Relaxed structures from a DFT study of As in place of N at the 180° domain wall on (21-30) in wurtzite AlN

They can include metastable forms and reference structures, such as a clean host or a free molecule. Learned potentials proposed many of the starting structures, and made any amorphous part.

The defect with the wall at one place (Al108AsN107), relaxed in r2SCAN+rVV10:
216
Lattice="9.9454 0 0 0 8.2116 0 -0.0002 2.931 27.5021" pbc="T T T"
N 2.646 0.243 0.392
N 7.615 0.246 0.391
Al 4.559 0.255 0.396
Al 9.528 0.257 0.402
N 0.162 1.981 0.746
Al 2.075 1.97 0.741
N 5.128 1.985 0.732
Al 7.042 1.974 0.735
N 2.642 5.532 1.413
Al 4.561 5.534 1.419
N 7.611 5.534 1.414
Al 9.529 5.536 1.426
N 0.171 7.282 1.726
Al 2.056 7.275 1.715
N 5.144 7.282 1.723
Al 7.028 7.278 1.715
N 2.656 2.594 2.405
Al 4.544 2.592 2.397
N 7.627 2.595 2.403
Al 9.516 2.592 2.403
N 0.169 4.344 2.74
Al 2.059 4.349 2.732
N 5.141 4.344 2.737
Al 7.031 4.35 2.732
N 2.65 7.872 3.409
Al 4.545 7.873 3.414
N 7.623 7.872 3.41
Al 9.518 7.873 3.416
N 5.137 1.417 3.749
N 0.165 1.417 3.752
Al 2.061 1.415 3.751
Al 7.033 1.416 3.751
N 2.651 4.936 4.423
Al 4.546 4.934 4.426
N 7.624 4.936 4.424
Al 9.519 4.935 4.428
N 0.164 6.692 4.757
Al 2.062 6.694 4.756
N 5.137 6.693 4.757
Al 7.035 6.694 4.757
N 2.651 2.005 5.439
Al 4.549 2.003 5.439
N 7.623 2.005 5.439
Al 9.521 2.003 5.439
N 0.165 3.762 5.772
Al 2.06 3.763 5.769
N 5.138 3.762 5.773
Al 7.032 3.763 5.77
N 2.651 7.279 6.447
Al 4.547 7.281 6.446
N 7.623 7.28 6.448
Al 9.52 7.281 6.445
N 0.164 0.825 6.783
Al 2.059 0.824 6.779
N 5.137 0.825 6.786
Al 7.032 0.825 6.781
Al 4.546 4.348 7.465
Al 9.518 4.348 7.463
N 2.656 4.354 7.458
N 7.628 4.354 7.46
N 0.168 6.102 7.793
Al 2.057 6.104 7.799
N 5.141 6.102 7.795
Al 7.03 6.105 7.801
N 2.659 1.416 8.468
Al 4.543 1.421 8.479
N 7.63 1.417 8.472
Al 9.514 1.422 8.473
N 0.156 3.164 8.778
Al 2.075 3.162 8.773
N 5.126 3.165 8.785
Al 7.045 3.164 8.777
N 2.645 6.709 9.464
Al 4.559 6.722 9.463
N 7.615 6.712 9.467
Al 9.528 6.723 9.459
Al 2.074 8.44 9.79
Al 7.043 8.443 9.797
N 0.162 8.451 9.787
N 5.129 8.452 9.802
Al 0.257 3.776 10.549
N 2.171 3.764 10.55
Al 5.23 3.775 10.559
N 7.142 3.765 10.553
Al 2.745 5.491 10.891
N 4.658 5.505 10.891
Al 7.716 5.493 10.894
N 9.63 5.503 10.882
Al 0.254 9.059 11.554
N 2.174 9.053 11.562
Al 5.228 9.054 11.577
N 7.144 9.055 11.57
Al 2.759 2.584 11.872
N 4.644 2.59 11.887
Al 7.729 2.586 11.877
N 9.616 2.592 11.872
Al 0.27 6.108 12.545
N 2.161 6.112 12.559
Al 5.244 6.108 12.557
N 7.133 6.111 12.565
Al 2.76 7.868 12.877
N 4.647 7.862 12.893
Al 7.724 7.868 12.886
N 9.612 7.861 12.85
Al 0.269 3.188 13.559
N 2.166 3.178 13.569
Al 5.242 3.179 13.58
N 7.136 3.181 13.574
Al 2.752 4.934 13.912
N 4.651 4.936 13.914
Al 7.73 4.937 13.921
N 9.626 4.941 13.906
Al 0.266 8.46 14.512
N 2.162 8.453 14.567
Al 5.247 8.451 14.583
N 7.135 8.452 14.581
Al 2.757 1.995 14.915
N 4.653 1.995 14.927
Al 7.719 1.999 14.92
N 9.62 1.991 14.881
Al 0.257 5.534 15.606
N 2.155 5.521 15.605
Al 5.251 5.518 15.604
N 7.148 5.522 15.618
Al 2.772 7.274 15.904
N 4.645 7.271 15.917
N 9.62 7.315 15.855
Al 7.712 7.292 15.956
Al 0.259 2.589 16.553
N 2.158 2.579 16.606
Al 5.25 2.583 16.621
N 7.139 2.578 16.619
Al 2.771 4.331 16.929
N 4.646 4.337 16.936
N 9.617 4.303 16.911
Al 7.712 4.341 16.982
Al 0.383 8.04 17.42
N 2.251 7.896 17.598
Al 5.143 7.888 17.621
N 7.018 7.891 17.609
N 9.626 9.689 17.941
Al 7.714 9.607 17.98
Al 2.768 9.658 17.991
N 4.644 9.661 18
Al 0.376 4.621 18.617
N 2.248 4.849 18.659
Al 5.144 4.879 18.667
N 7.021 4.86 18.664
Al 2.679 6.681 19.019
N 4.636 6.687 19.019
Al 7.31 6.683 19.019
As 9.582 6.687 19.027
Al 0.25 10.116 19.713
N 2.151 10.175 19.7
Al 5.256 10.198 19.702
N 7.152 10.177 19.695
Al 7.721 3.742 20.023
Al 2.765 3.715 20.066
N 4.644 3.729 20.067
N 9.625 3.652 20.057
N 2.251 7.281 20.791
Al 5.143 7.279 20.765
N 7.017 7.281 20.777
Al 0.384 7.347 21.023
Al 7.712 9.012 21.075
Al 2.773 9.059 21.085
N 4.647 9.062 21.075
N 9.617 9.058 21.161
Al 0.254 4.335 21.738
N 2.155 4.331 21.741
Al 5.252 4.33 21.745
N 7.152 4.337 21.728
Al 2.772 6.07 22.125
N 4.646 6.072 22.115
Al 7.715 6.107 22.082
N 9.621 6.084 22.189
N 2.163 9.629 22.78
Al 5.245 9.626 22.772
N 7.138 9.626 22.771
Al 0.262 9.662 22.822
Al 2.756 3.174 23.108
N 4.653 3.172 23.107
Al 7.73 3.175 23.098
N 9.621 3.196 23.128
N 2.162 6.683 23.802
Al 5.247 6.685 23.789
N 7.139 6.686 23.789
Al 0.263 6.679 23.856
Al 2.757 8.444 24.122
N 4.652 8.444 24.119
Al 7.728 8.446 24.12
N 9.627 8.45 24.148
Al 0.269 3.767 24.819
N 2.162 3.765 24.799
Al 5.243 3.757 24.801
N 7.132 3.764 24.793
N 4.649 5.511 25.142
Al 7.727 5.514 25.147
Al 2.762 5.513 25.155
N 9.613 5.507 25.184
Al 0.274 9.046 25.838
N 2.16 9.037 25.815
Al 5.245 9.042 25.817
N 7.13 9.038 25.813
Al 2.744 10.785 26.117
N 4.662 10.787 26.122
Al 7.715 10.787 26.115
N 9.636 10.789 26.132
Al 0.258 6.135 26.833
N 2.173 6.121 26.818
Al 5.23 6.135 26.808
N 7.141 6.124 26.812
Al 2.746 7.852 27.142
N 4.658 7.864 27.144
Al 7.716 7.854 27.141
N 9.63 7.864 27.157

The defect with the wall at one place (Al108AsN107), relaxed in r2SCAN+rVV10:
216
Lattice="9.9454 0 0 0 8.2116 0 -0.0002 2.931 27.5021" pbc="T T T"
N 2.644 0.246 0.36
N 7.615 0.245 0.356
Al 4.556 0.256 0.366
Al 9.529 0.257 0.355
N 0.156 1.983 0.689
Al 2.07 1.974 0.701
N 5.128 1.986 0.697
Al 7.041 1.972 0.697
N 2.642 5.536 1.376
Al 4.558 5.535 1.384
N 7.612 5.534 1.369
Al 9.533 5.54 1.361
N 0.171 7.285 1.679
Al 2.057 7.279 1.683
N 5.142 7.282 1.693
Al 7.027 7.277 1.679
N 2.653 2.591 2.371
Al 4.542 2.589 2.364
N 7.625 2.593 2.365
Al 9.516 2.589 2.352
N 0.174 4.342 2.657
Al 2.062 4.349 2.693
N 5.139 4.343 2.699
Al 7.026 4.349 2.683
N 2.65 7.874 3.38
Al 4.544 7.871 3.386
N 7.62 7.87 3.376
Al 9.517 7.881 3.366
N 0.16 1.422 3.713
Al 2.056 1.418 3.727
N 5.135 1.417 3.721
Al 7.034 1.415 3.718
Al 9.52 4.941 4.319
N 2.65 4.933 4.388
Al 4.539 4.932 4.389
N 7.624 4.934 4.373
N 0.166 6.684 4.687
Al 2.067 6.692 4.727
N 5.133 6.688 4.734
Al 7.029 6.688 4.721
N 2.638 2.003 5.425
Al 4.534 1.999 5.41
N 7.63 2.002 5.412
Al 9.529 2.015 5.413
N 0.166 3.796 5.662
N 5.141 3.752 5.723
Al 7.014 3.755 5.711
Al 2.074 3.773 5.763
N 2.647 7.271 6.426
Al 4.536 7.276 6.427
N 7.628 7.272 6.412
Al 9.526 7.282 6.359
N 0.169 0.784 6.718
N 5.14 0.818 6.743
Al 7.015 0.812 6.736
Al 2.074 0.822 6.789
Al 9.403 4.521 7.226
N 2.767 4.372 7.415
Al 4.643 4.369 7.427
N 7.534 4.377 7.405
N 0.159 6.17 7.747
Al 2.072 6.087 7.786
N 5.142 6.142 7.807
Al 7.018 6.139 7.798
Al 9.41 1.102 8.424
N 2.765 1.34 8.471
N 7.538 1.33 8.466
Al 4.642 1.36 8.473
As 0.204 3.167 8.834
Al 2.476 3.163 8.825
N 5.149 3.168 8.825
Al 7.106 3.162 8.825
Al 9.535 6.596 9.52
N 2.633 6.658 9.501
Al 4.529 6.678 9.509
N 7.634 6.656 9.506
Al 2.065 8.435 9.829
N 0.161 8.345 9.863
N 5.142 8.421 9.873
Al 7.021 8.407 9.872
N 2.768 3.762 10.584
Al 4.643 3.76 10.572
N 7.534 3.762 10.597
Al 9.402 3.828 10.829
Al 2.074 5.492 10.881
N 5.139 5.543 10.882
Al 7.013 5.54 10.891
N 0.169 5.539 10.967
N 2.634 9.03 11.535
N 7.63 9.024 11.547
Al 9.531 9.028 11.544
Al 4.534 9.023 11.551
Al 2.071 2.588 11.889
N 5.14 2.553 11.921
Al 7.014 2.551 11.932
N 0.165 2.565 11.995
N 2.648 6.107 12.578
Al 4.541 6.106 12.578
N 7.623 6.109 12.586
Al 9.524 6.143 12.629
N 0.164 7.888 12.934
Al 2.056 7.868 12.904
N 5.133 7.865 12.913
Al 7.03 7.867 12.914
N 2.647 3.167 13.595
Al 4.539 3.166 13.596
N 7.624 3.164 13.609
Al 9.523 3.16 13.662
Al 2.058 4.927 13.926
N 5.134 4.925 13.925
Al 7.029 4.925 13.929
N 0.159 4.931 13.954
Al 4.542 8.45 14.608
N 2.653 8.456 14.599
N 7.624 8.458 14.606
Al 9.517 8.46 14.625
N 5.137 1.992 14.949
N 0.173 1.988 14.99
Al 2.059 1.995 14.954
Al 7.024 1.994 14.962
N 2.656 5.519 15.619
Al 4.541 5.523 15.624
N 7.626 5.518 15.621
Al 9.511 5.527 15.644
N 0.151 7.27 15.939
Al 2.071 7.268 15.921
N 5.124 7.267 15.929
Al 7.042 7.266 15.924
N 2.645 2.605 16.619
Al 4.556 2.616 16.615
N 7.613 2.602 16.625
Al 9.528 2.616 16.64
Al 2.071 4.335 16.948
Al 7.04 4.333 16.949
N 0.156 4.345 16.963
N 5.128 4.345 16.95
Al 0.258 7.88 17.711
N 2.171 7.87 17.7
Al 5.227 7.878 17.704
N 7.141 7.866 17.7
Al 2.744 9.598 18.044
N 4.658 9.608 18.041
Al 7.711 9.593 18.049
N 9.625 9.605 18.054
Al 0.257 4.948 18.735
N 2.175 4.946 18.722
Al 5.226 4.946 18.727
N 7.145 4.944 18.721
Al 2.758 6.689 19.024
N 4.643 6.694 19.032
Al 7.73 6.687 19.024
N 9.616 6.694 19.035
Al 0.271 10.215 19.712
N 2.16 10.219 19.711
Al 5.242 10.215 19.706
N 7.13 10.218 19.714
Al 2.756 3.762 20.04
N 4.645 3.756 20.046
Al 7.727 3.761 20.04
N 9.617 3.756 20.049
Al 0.268 7.285 20.724
N 2.164 7.284 20.718
Al 5.241 7.285 20.722
N 7.136 7.284 20.718
Al 2.753 9.04 21.059
N 4.649 9.04 21.058
Al 7.726 9.039 21.06
N 9.622 9.04 21.061
Al 0.268 4.346 21.736
N 2.163 4.348 21.733
Al 5.24 4.346 21.735
N 7.135 4.348 21.732
Al 2.752 6.106 22.066
N 4.649 6.104 22.066
Al 7.724 6.106 22.065
N 9.622 6.104 22.066
Al 0.266 9.627 22.748
N 2.163 9.629 22.748
Al 5.237 9.627 22.748
N 7.135 9.628 22.747
Al 2.754 3.175 23.079
N 4.649 3.174 23.081
Al 7.726 3.175 23.078
N 9.621 3.174 23.081
Al 0.267 6.693 23.754
N 2.163 6.692 23.756
Al 5.239 6.693 23.755
N 7.136 6.691 23.756
Al 2.755 8.448 24.09
N 4.649 8.449 24.094
Al 7.727 8.448 24.088
N 9.622 8.449 24.091
Al 0.269 3.76 24.772
N 2.159 3.766 24.768
Al 5.241 3.76 24.774
N 7.13 3.765 24.766
Al 2.756 5.517 25.109
N 4.645 5.514 25.104
Al 7.729 5.516 25.108
N 9.618 5.514 25.101
Al 0.272 9.045 25.782
N 2.157 9.04 25.78
Al 5.243 9.045 25.788
N 7.127 9.039 25.777
Al 2.741 10.787 26.086
N 4.66 10.789 26.094
Al 7.711 10.786 26.082
N 9.63 10.787 26.087
Al 0.258 6.135 26.767
N 2.172 6.124 26.776
Al 5.228 6.134 26.771
N 7.141 6.121 26.773
Al 2.744 7.854 27.105
N 4.657 7.864 27.11
Al 7.712 7.852 27.098
N 9.625 7.863 27.096

The defect with the wall at one place (Al108AsN107), relaxed in r2SCAN+rVV10:
216
Lattice="9.9454 0 0 0 8.2116 0 -0.0002 2.931 27.5021" pbc="T T T"
N 2.644 0.246 0.375
N 7.615 0.246 0.376
Al 4.558 0.257 0.38
Al 9.528 0.257 0.381
N 0.157 1.986 0.713
Al 2.071 1.974 0.716
N 5.129 1.987 0.713
Al 7.042 1.975 0.716
N 2.64 5.532 1.394
Al 4.559 5.534 1.402
N 7.612 5.533 1.394
Al 9.531 5.534 1.401
N 0.171 7.281 1.702
Al 2.055 7.276 1.695
N 5.143 7.282 1.705
Al 7.027 7.277 1.696
N 2.654 2.595 2.383
Al 4.543 2.592 2.378
N 7.626 2.595 2.383
Al 9.515 2.593 2.376
N 0.168 4.344 2.717
Al 2.058 4.349 2.712
N 5.141 4.344 2.72
Al 7.03 4.35 2.713
N 2.65 7.872 3.388
Al 4.545 7.873 3.394
N 7.622 7.873 3.389
Al 9.517 7.874 3.389
N 0.163 1.417 3.726
Al 2.06 1.416 3.73
N 5.136 1.417 3.731
Al 7.032 1.416 3.732
N 2.65 4.935 4.406
Al 4.545 4.934 4.41
N 7.622 4.935 4.406
Al 9.518 4.934 4.405
N 0.164 6.693 4.726
Al 2.062 6.695 4.734
N 5.136 6.693 4.737
Al 7.033 6.695 4.736
N 2.651 2.004 5.419
Al 4.548 2.002 5.423
N 7.622 2.005 5.421
Al 9.519 2.004 5.415
N 0.165 3.759 5.749
Al 2.06 3.761 5.751
N 5.136 3.761 5.757
Al 7.031 3.762 5.754
N 2.65 7.281 6.424
Al 4.545 7.282 6.425
N 7.621 7.282 6.425
Al 9.518 7.285 6.407
N 0.163 0.828 6.76
Al 2.059 0.825 6.762
N 5.135 0.826 6.773
Al 7.03 0.826 6.767
N 2.654 4.347 7.444
Al 9.517 4.345 7.44
N 7.628 4.353 7.443
Al 4.546 4.343 7.452
N 0.168 6.101 7.739
Al 2.057 6.102 7.771
N 5.138 6.101 7.769
Al 7.023 6.105 7.775
N 2.659 1.417 8.454
Al 4.545 1.424 8.47
N 7.629 1.415 8.46
Al 9.514 1.425 8.452
N 0.149 3.167 8.768
Al 2.064 3.161 8.764
N 5.137 3.166 8.776
Al 7.058 3.166 8.771
N 2.65 6.702 9.434
Al 4.566 6.722 9.437
N 7.595 6.714 9.441
Al 9.501 6.729 9.379
N 0.166 8.435 9.749
Al 2.082 8.428 9.769
Al 7.037 8.444 9.79
N 5.123 8.451 9.797
N 2.158 3.756 10.547
Al 0.243 3.782 10.551
Al 5.249 3.771 10.552
N 7.161 3.766 10.555
Al 2.772 5.475 10.849
N 9.637 5.537 10.79
N 4.658 5.494 10.856
Al 7.709 5.51 10.895
N 2.163 9.036 11.55
Al 0.238 9.052 11.504
Al 5.238 9.048 11.579
N 7.146 9.041 11.569
N 9.606 2.546 11.834
Al 2.775 2.561 11.841
N 4.64 2.579 11.858
Al 7.714 2.58 11.898
Al 0.391 6.285 12.325
N 2.25 6.138 12.516
Al 5.15 6.132 12.536
N 7.019 6.137 12.526
Al 7.716 7.849 12.897
Al 2.769 7.898 12.906
N 4.64 7.897 12.925
N 9.621 7.923 12.862
Al 0.379 2.868 13.541
N 2.25 3.09 13.577
Al 5.143 3.124 13.592
N 7.019 3.104 13.585
Al 2.679 4.921 13.939
N 4.636 4.931 13.938
Al 7.313 4.924 13.94
As 9.585 4.935 13.94
Al 0.252 8.355 14.634
N 2.151 8.413 14.619
Al 5.258 8.437 14.626
N 7.152 8.417 14.616
Al 7.719 1.984 14.941
N 9.625 1.893 14.975
Al 2.764 1.954 14.984
N 4.644 1.969 14.987
N 2.251 5.521 15.71
Al 5.143 5.52 15.685
N 7.018 5.522 15.697
Al 0.383 5.586 15.94
Al 2.772 7.298 16.004
N 4.646 7.302 15.996
Al 7.712 7.253 15.995
N 9.617 7.298 16.08
N 7.152 2.577 16.649
Al 0.254 2.576 16.657
N 2.155 2.571 16.662
Al 5.252 2.571 16.666
Al 2.772 4.31 17.045
N 4.646 4.313 17.034
Al 7.714 4.348 17.002
N 9.62 4.324 17.107
Al 0.263 7.903 17.739
N 2.162 7.869 17.698
Al 5.245 7.866 17.69
N 7.137 7.866 17.69
Al 2.754 9.625 18.031
N 4.652 9.623 18.027
Al 7.728 9.626 18.021
N 9.621 9.647 18.048
N 2.161 4.926 18.721
Al 5.246 4.926 18.71
N 7.138 4.929 18.708
Al 0.262 4.92 18.775
Al 2.755 6.689 19.046
N 4.651 6.686 19.038
Al 7.725 6.69 19.043
N 9.626 6.693 19.065
Al 0.266 10.22 19.735
N 2.165 10.214 19.723
Al 5.241 10.21 19.718
N 7.136 10.211 19.715
Al 2.759 3.756 20.07
N 4.652 3.756 20.062
Al 7.723 3.757 20.062
N 9.617 3.752 20.103
N 2.166 7.279 20.737
Al 5.24 7.277 20.73
N 7.136 7.279 20.734
Al 0.269 7.282 20.75
Al 2.755 9.037 21.072
N 4.651 9.036 21.069
Al 7.726 9.038 21.069
N 9.623 9.038 21.079
Al 0.268 4.346 21.774
N 2.165 4.348 21.756
Al 5.24 4.345 21.751
N 7.135 4.347 21.751
Al 2.755 6.106 22.087
N 4.651 6.104 22.083
Al 7.725 6.105 22.085
N 9.623 6.105 22.095
Al 0.266 9.626 22.769
N 2.165 9.626 22.763
Al 5.239 9.624 22.761
N 7.137 9.626 22.761
Al 2.757 3.172 23.1
N 4.651 3.171 23.098
Al 7.727 3.173 23.097
N 9.622 3.17 23.112
Al 0.268 6.694 23.78
N 2.164 6.691 23.776
Al 5.24 6.693 23.771
N 7.136 6.691 23.774
Al 2.756 8.448 24.108
N 4.651 8.449 24.111
Al 7.728 8.448 24.107
N 9.623 8.449 24.116
Al 0.27 3.759 24.799
N 2.16 3.765 24.787
Al 5.242 3.758 24.791
N 7.131 3.765 24.785
Al 2.758 5.516 25.128
N 4.647 5.514 25.12
Al 7.73 5.516 25.127
N 9.619 5.513 25.125
Al 0.272 9.044 25.809
N 2.157 9.039 25.798
Al 5.245 9.044 25.805
N 7.13 9.039 25.797
Al 2.742 10.786 26.103
N 4.661 10.788 26.11
Al 7.714 10.786 26.102
N 9.633 10.787 26.113
Al 0.257 6.135 26.79
N 2.171 6.123 26.792
Al 5.23 6.135 26.788
N 7.143 6.123 26.792
Al 2.744 7.852 27.123
N 4.657 7.863 27.128
Al 7.715 7.853 27.123
N 9.629 7.863 27.129

The defect with the wall at one place (Al108AsN107), relaxed in r2SCAN+rVV10:
216
Lattice="9.9454 0 0 0 8.2116 0 -0.0002 2.931 27.5021" pbc="T T T"
N 2.646 0.246 0.374
N 7.617 0.247 0.376
Al 4.559 0.256 0.38
Al 9.53 0.257 0.381
N 0.158 1.986 0.712
Al 2.072 1.974 0.714
N 5.13 1.986 0.711
Al 7.044 1.975 0.716
N 2.642 5.532 1.393
Al 4.561 5.534 1.401
N 7.614 5.533 1.395
Al 9.533 5.534 1.401
N 0.173 7.282 1.701
Al 2.058 7.276 1.693
N 5.145 7.281 1.703
Al 7.03 7.276 1.697
N 2.657 2.596 2.38
Al 4.545 2.592 2.376
N 7.629 2.596 2.383
Al 9.517 2.593 2.375
N 0.171 4.344 2.717
Al 2.061 4.349 2.711
N 5.144 4.344 2.719
Al 7.033 4.35 2.715
N 2.653 7.872 3.385
Al 4.548 7.873 3.393
N 7.625 7.872 3.391
Al 9.519 7.874 3.389
N 0.167 1.417 3.723
Al 2.063 1.415 3.726
N 5.14 1.417 3.728
Al 7.035 1.416 3.731
N 2.654 4.935 4.403
Al 4.549 4.934 4.408
N 7.626 4.936 4.409
Al 9.521 4.935 4.406
N 0.167 6.694 4.727
Al 2.065 6.695 4.729
N 5.141 6.693 4.736
Al 7.037 6.696 4.74
N 2.656 2.003 5.412
Al 4.551 2.002 5.417
N 7.626 2.005 5.42
Al 9.522 2.004 5.411
N 0.169 3.757 5.749
Al 2.065 3.759 5.75
N 5.141 3.759 5.754
Al 7.037 3.761 5.759
N 2.656 7.283 6.417
Al 4.554 7.281 6.425
N 7.626 7.285 6.433
Al 9.522 7.287 6.412
N 0.168 0.832 6.756
Al 2.064 0.828 6.755
N 5.141 0.827 6.767
Al 7.036 0.832 6.769
N 2.654 4.342 7.441
Al 4.553 4.345 7.443
Al 9.523 4.345 7.436
N 7.628 4.345 7.45
N 0.166 6.104 7.741
Al 2.061 6.102 7.753
N 5.147 6.102 7.769
Al 7.038 6.103 7.778
N 2.662 1.417 8.445
Al 9.519 1.421 8.448
Al 4.554 1.412 8.461
N 7.631 1.422 8.463
N 0.163 3.173 8.795
Al 2.051 3.163 8.787
N 5.154 3.165 8.79
Al 7.045 3.179 8.816
N 2.679 6.699 9.426
Al 9.516 6.696 9.422
Al 4.551 6.705 9.453
N 7.626 6.687 9.482
N 0.165 8.429 9.741
Al 2.085 8.431 9.755
N 5.133 8.443 9.789
Al 7.054 8.443 9.788
N 2.649 3.744 10.453
Al 4.559 3.768 10.453
N 7.617 3.801 10.495
Al 9.54 3.812 10.478
N 0.24 5.543 10.703
Al 2.153 5.491 10.743
N 5.074 5.511 10.788
Al 6.992 5.521 10.822
N 2.157 9.021 11.541
Al 0.239 9.05 11.494
Al 5.245 9.047 11.571
N 7.148 9.04 11.567
Al 2.765 2.527 11.873
N 9.625 2.531 11.851
N 4.655 2.558 11.881
Al 7.703 2.569 11.926
Al 0.386 6.298 12.381
N 2.287 6.128 12.522
Al 5.091 6.135 12.569
N 6.989 6.155 12.581
Al 7.711 7.843 12.899
Al 2.769 7.891 12.903
N 4.631 7.909 12.925
N 9.614 7.929 12.864
Al 0.377 2.865 13.537
N 2.24 3.088 13.58
Al 5.145 3.12 13.59
N 7.015 3.111 13.591
Al 2.68 4.916 13.936
N 4.623 4.918 13.948
Al 7.298 4.933 13.946
As 9.564 4.922 13.939
Al 0.245 8.363 14.639
N 2.144 8.413 14.616
Al 5.255 8.441 14.627
N 7.149 8.425 14.619
Al 7.717 1.987 14.948
N 9.621 1.899 14.979
Al 2.761 1.952 14.988
N 4.639 1.97 14.991
N 2.243 5.519 15.707
Al 5.137 5.519 15.691
N 7.009 5.524 15.706
Al 0.376 5.588 15.934
Al 2.765 7.297 16.002
N 4.64 7.302 15.994
Al 7.705 7.255 15.996
N 9.611 7.299 16.078
Al 0.25 2.578 16.66
N 2.151 2.571 16.663
Al 5.247 2.572 16.668
N 7.146 2.58 16.653
Al 2.765 4.311 17.045
N 4.639 4.313 17.038
Al 7.709 4.35 17.006
N 9.616 4.327 17.105
Al 0.258 7.903 17.739
N 2.158 7.869 17.697
Al 5.24 7.866 17.69
N 7.132 7.868 17.692
Al 2.75 9.625 18.032
N 4.648 9.623 18.029
Al 7.723 9.627 18.023
N 9.617 9.647 18.049
N 2.156 4.927 18.722
Al 5.242 4.926 18.712
N 7.134 4.93 18.712
Al 0.258 4.922 18.774
Al 2.75 6.689 19.045
N 4.647 6.687 19.038
Al 7.721 6.692 19.044
N 9.621 6.694 19.065
Al 0.263 10.221 19.735
N 2.162 10.214 19.723
Al 5.237 10.21 19.72
N 7.133 10.212 19.717
Al 2.755 3.757 20.07
N 4.649 3.756 20.064
Al 7.72 3.757 20.064
N 9.614 3.753 20.102
N 2.163 7.28 20.736
Al 5.237 7.278 20.731
N 7.133 7.28 20.735
Al 0.266 7.282 20.75
Al 2.752 9.038 21.073
N 4.648 9.036 21.07
Al 7.723 9.039 21.07
N 9.621 9.039 21.079
Al 0.266 4.347 21.774
N 2.163 4.348 21.756
Al 5.238 4.346 21.752
N 7.132 4.348 21.753
Al 2.753 6.106 22.087
N 4.649 6.104 22.083
Al 7.723 6.106 22.086
N 9.621 6.106 22.095
Al 0.264 9.626 22.769
N 2.163 9.627 22.763
Al 5.238 9.624 22.762
N 7.135 9.627 22.762
Al 2.755 3.172 23.099
N 4.649 3.171 23.099
Al 7.726 3.173 23.098
N 9.62 3.171 23.112
Al 0.267 6.694 23.779
N 2.163 6.692 23.776
Al 5.24 6.693 23.771
N 7.135 6.692 23.775
Al 2.756 8.448 24.108
N 4.651 8.449 24.111
Al 7.727 8.448 24.107
N 9.623 8.449 24.116
Al 0.269 3.759 24.798
N 2.159 3.765 24.787
Al 5.242 3.759 24.791
N 7.131 3.765 24.786
Al 2.758 5.516 25.127
N 4.646 5.514 25.12
Al 7.73 5.517 25.127
N 9.619 5.514 25.125
Al 0.272 9.045 25.809
N 2.158 9.039 25.798
Al 5.245 9.044 25.805
N 7.13 9.039 25.798
Al 2.743 10.786 26.102
N 4.661 10.787 26.109
Al 7.714 10.786 26.103
N 9.633 10.787 26.113
Al 0.258 6.136 26.789
N 2.172 6.124 26.791
Al 5.231 6.135 26.787
N 7.144 6.123 26.792
Al 2.745 7.853 27.122
N 4.658 7.863 27.127
Al 7.716 7.853 27.123
N 9.63 7.863 27.129
